Relaxed structures: Fm-3m Mg2Sn(111) on F-43m InP(111)A

3 cells of Mg2Sn(111) on 4 of InP(111)A, with [11-2] along [10-1]; the film is strained by +0.9% and +0.9% in the plane and −0.3% along its normal. The learned potential PET-MAD placed the film on the substrate, for up to three pairs of terminations. DFT then relaxed up to 6 Å on each side of the interface, with the rest of the substrate held and the rest of the film rigid, and the same atoms of each slab alone.

The interface (28 In, 36 Mg, 28 P and 18 Sn atoms), relaxed in r2SCAN+rVV10:
110
Lattice="8.3241 0 0 4.162 7.2089 0 0 0 60.48" pbc="T T F"
In 2.091 1.187 7.619
P 10.403 6.005 8.697
P 4.055 2.339 8.914
P 8.444 2.329 8.906
P 6.247 6.134 8.918
In 6.249 3.601 9.43
In 10.407 3.769 9.84
In 8.472 7.127 9.845
In 12.339 7.119 9.841
P 6.243 3.603 12.125
P 2.084 3.61 12.37
P 4.159 7.205 12.369
P 8.328 7.207 12.371
In 2.081 1.202 13.138
In 6.243 1.202 13.138
In 4.162 4.806 13.138
In 8.324 4.806 13.138
P 2.081 1.202 15.687
P 6.243 1.202 15.687
P 4.162 4.806 15.687
P 8.324 4.806 15.687
In 4.162 2.403 16.537
In 8.324 2.403 16.537
In 6.243 6.007 16.537
In 10.405 6.007 16.537
P 4.162 2.403 19.085
P 8.324 2.403 19.085
P 6.243 6.007 19.085
P 10.405 6.007 19.085
In 0 0 19.935
In 4.162 0 19.935
In 2.081 3.604 19.935
In 6.243 3.604 19.935
P 0 0 22.484
P 4.162 0 22.484
P 2.081 3.604 22.484
P 6.243 3.604 22.484
In 2.081 1.202 23.333
In 6.243 1.202 23.333
In 4.162 4.806 23.333
In 8.324 4.806 23.333
P 2.116 1.124 25.88
P 6.291 1.27 25.88
P 4.083 4.811 25.878
P 8.334 4.803 25.895
In 4.16 2.401 26.679
In 8.424 2.398 26.75
In 6.197 5.914 26.743
In 10.363 6.095 26.752
P 8.552 2.27 29.291
P 4.158 2.398 29.299
P 6.022 5.862 29.284
P 10.423 6.273 29.293
In 6.441 3.447 29.98
In 10.429 3.854 29.981
In 8.102 7.1 29.968
Mg 4.184 7.207 30.526
Mg 4.147 2.4 32.014
Mg 8.311 4.804 32.453
Sn 6.92 7.207 32.744
Sn 6.914 2.403 32.756
Sn 11.094 4.801 32.753
Mg 5.609 0.035 33.707
Mg 1.371 2.315 33.71
Mg 5.472 4.835 33.709
Mg 6.9 2.441 35.685
Mg 11.06 4.763 35.684
Mg 6.967 7.202 35.679
Sn 9.699 2.394 36.643
Sn 5.537 4.798 36.643
Sn 9.699 7.2 36.643
Mg 4.148 2.395 37.608
Mg 8.31 4.798 37.608
Mg 12.473 7.201 37.608
Mg 9.698 2.394 39.557
Mg 5.536 4.797 39.557
Mg 9.698 7.2 39.557
Sn 4.149 2.394 40.522
Sn 8.311 4.798 40.522
Sn 12.473 7.2 40.522
Mg 6.923 2.395 41.487
Mg 11.085 4.798 41.487
Mg 6.923 7.201 41.487
Mg 4.148 2.394 43.436
Mg 8.31 4.797 43.436
Mg 12.473 7.2 43.436
Sn 6.924 2.394 44.401
Sn 11.086 4.798 44.401
Sn 6.924 7.2 44.401
Mg 9.698 2.395 45.366
Mg 5.536 4.798 45.366
Mg 9.698 7.201 45.366
Mg 6.923 2.394 47.315
Mg 11.085 4.797 47.315
Mg 6.923 7.2 47.315
Sn 9.699 2.394 48.279
Sn 5.537 4.798 48.279
Sn 9.699 7.2 48.279
Mg 4.151 2.394 49.278
Mg 8.313 4.797 49.278
Mg 12.475 7.2 49.278
Mg 9.697 2.392 51.167
Mg 5.534 4.795 51.167
Mg 9.696 7.198 51.167
Sn 4.143 2.392 52.248
Sn 8.305 4.795 52.248
Sn 12.467 7.198 52.248
Mg 6.919 2.394 52.877
Mg 11.081 4.797 52.877
Mg 6.919 7.199 52.877

The strained slab of Fm-3m Mg2Sn(111) alone (36 Mg and 18 Sn atoms), relaxed in r2SCAN+rVV10:
54
Lattice="8.3241 0 0 4.162 7.2089 0 0 0 34.56" pbc="T T F"
Mg 4.146 2.389 6.868
Mg 8.309 4.794 6.866
Mg 12.471 7.194 6.865
Sn 6.92 2.387 7.492
Sn 11.083 4.79 7.492
Sn 6.92 7.194 7.492
Mg 9.694 2.389 8.572
Mg 5.535 4.793 8.573
Mg 9.698 7.194 8.573
Mg 6.92 2.391 10.46
Mg 11.082 4.792 10.458
Mg 6.921 7.197 10.458
Sn 9.694 2.391 11.461
Sn 5.532 4.794 11.461
Sn 9.694 7.197 11.461
Mg 4.144 2.392 12.426
Mg 8.306 4.795 12.426
Mg 12.468 7.197 12.426
Mg 9.694 2.39 14.375
Mg 5.531 4.793 14.375
Mg 9.694 7.196 14.375
Sn 4.145 2.391 15.34
Sn 8.307 4.794 15.34
Sn 12.469 7.197 15.34
Mg 6.919 2.392 16.305
Mg 11.081 4.795 16.305
Mg 6.919 7.197 16.305
Mg 4.144 2.39 18.254
Mg 8.306 4.793 18.254
Mg 12.468 7.196 18.254
Sn 6.92 2.391 19.218
Sn 11.082 4.794 19.218
Sn 6.92 7.197 19.218
Mg 9.694 2.392 20.183
Mg 5.531 4.795 20.183
Mg 9.694 7.197 20.183
Mg 6.919 2.39 22.133
Mg 11.081 4.793 22.133
Mg 6.919 7.196 22.133
Sn 9.694 2.391 23.097
Sn 5.532 4.794 23.097
Sn 9.694 7.197 23.097
Mg 4.147 2.39 24.095
Mg 8.309 4.793 24.095
Mg 12.471 7.196 24.095
Mg 9.692 2.388 25.985
Mg 5.53 4.791 25.985
Mg 9.692 7.194 25.985
Sn 4.139 2.388 27.066
Sn 8.301 4.791 27.066
Sn 12.463 7.194 27.066
Mg 6.915 2.39 27.695
Mg 11.077 4.793 27.695
Mg 6.915 7.196 27.695

The interface (28 In, 36 Mg, 28 P and 18 Sn atoms), relaxed in r2SCAN+rVV10:
110
Lattice="8.3241 0 0 4.162 7.2089 0 0 0 60.48" pbc="T T F"
P 8.28 2.431 7.849
P 6.242 5.951 7.848
P 4.209 2.432 7.852
In 0.385 0.223 8.95
In 3.786 0.215 8.942
In 2.081 3.165 8.949
In 6.245 3.604 8.925
P 6.245 3.603 11.486
P 10.407 3.626 11.459
P 8.344 7.197 11.458
P 12.468 7.197 11.46
In 2.082 1.201 12.325
In 6.243 1.217 12.31
In 4.178 4.798 12.309
In 8.311 4.798 12.309
P 2.081 1.202 14.865
P 6.243 1.202 14.865
P 4.162 4.806 14.865
P 8.324 4.806 14.865
In 4.162 2.403 15.715
In 8.324 2.403 15.715
In 6.243 6.007 15.715
In 10.405 6.007 15.715
P 4.162 2.403 18.264
P 8.324 2.403 18.264
P 6.243 6.007 18.264
P 10.405 6.007 18.264
In 0 0 19.113
In 4.162 0 19.113
In 2.081 3.604 19.113
In 6.243 3.604 19.113
P 0 0 21.662
P 4.162 0 21.662
P 2.081 3.604 21.662
P 6.243 3.604 21.662
In 2.081 1.202 22.512
In 6.243 1.202 22.512
In 4.162 4.806 22.512
In 8.324 4.806 22.512
P 2.081 1.202 25.06
P 6.243 1.202 25.06
P 4.162 4.806 25.06
P 8.324 4.806 25.06
In 8.336 2.404 25.779
In 4.151 2.4 25.948
In 10.405 5.997 25.912
In 6.25 6.006 25.96
P 8.187 2.526 28.245
P 4.149 2.439 28.501
P 10.416 5.908 28.532
P 6.294 6.03 28.591
In 8.308 0.179 29.032
In 4.287 0.084 29.449
In 1.937 3.346 29.401
In 6.221 3.591 29.601
Mg 10.945 5.575 31.186
Mg 6.188 6.379 31.394
P 8.388 0.668 31.602
Mg 6.328 2.184 32.013
Sn 9.306 2.988 32.271
Sn 8.808 7.001 32.459
Sn 4.719 4.441 32.763
Mg 3.39 2.142 33.539
Mg 7.436 4.746 33.597
Mg 11.704 6.76 33.706
Mg 9.015 2.413 35.389
Mg 8.937 7.164 35.508
Mg 4.809 4.723 35.584
Sn 3.428 2.365 36.489
Sn 7.59 4.768 36.489
Sn 11.752 7.171 36.489
Mg 6.202 2.366 37.454
Mg 10.364 4.769 37.454
Mg 6.202 7.172 37.454
Mg 3.427 2.365 39.403
Mg 7.589 4.768 39.403
Mg 11.751 7.171 39.403
Sn 6.203 2.365 40.368
Sn 10.365 4.768 40.368
Sn 6.203 7.171 40.368
Mg 8.977 2.366 41.333
Mg 4.815 4.769 41.333
Mg 8.977 7.172 41.333
Mg 6.202 2.365 43.282
Mg 10.364 4.768 43.282
Mg 6.202 7.171 43.282
Sn 8.977 2.365 44.246
Sn 4.815 4.768 44.246
Sn 8.977 7.171 44.246
Mg 3.427 2.366 45.212
Mg 7.589 4.769 45.212
Mg 11.751 7.172 45.212
Mg 8.977 2.365 47.161
Mg 4.815 4.768 47.161
Mg 8.977 7.171 47.161
Sn 3.428 2.365 48.125
Sn 7.59 4.768 48.125
Sn 11.752 7.171 48.125
Mg 6.204 2.365 49.124
Mg 10.366 4.768 49.124
Mg 6.204 7.17 49.124
Mg 3.426 2.363 51.013
Mg 7.588 4.766 51.013
Mg 11.75 7.169 51.013
Sn 6.197 2.363 52.094
Sn 10.358 4.766 52.094
Sn 6.197 7.169 52.094
Mg 8.973 2.365 52.723
Mg 4.811 4.767 52.723
Mg 8.973 7.17 52.723
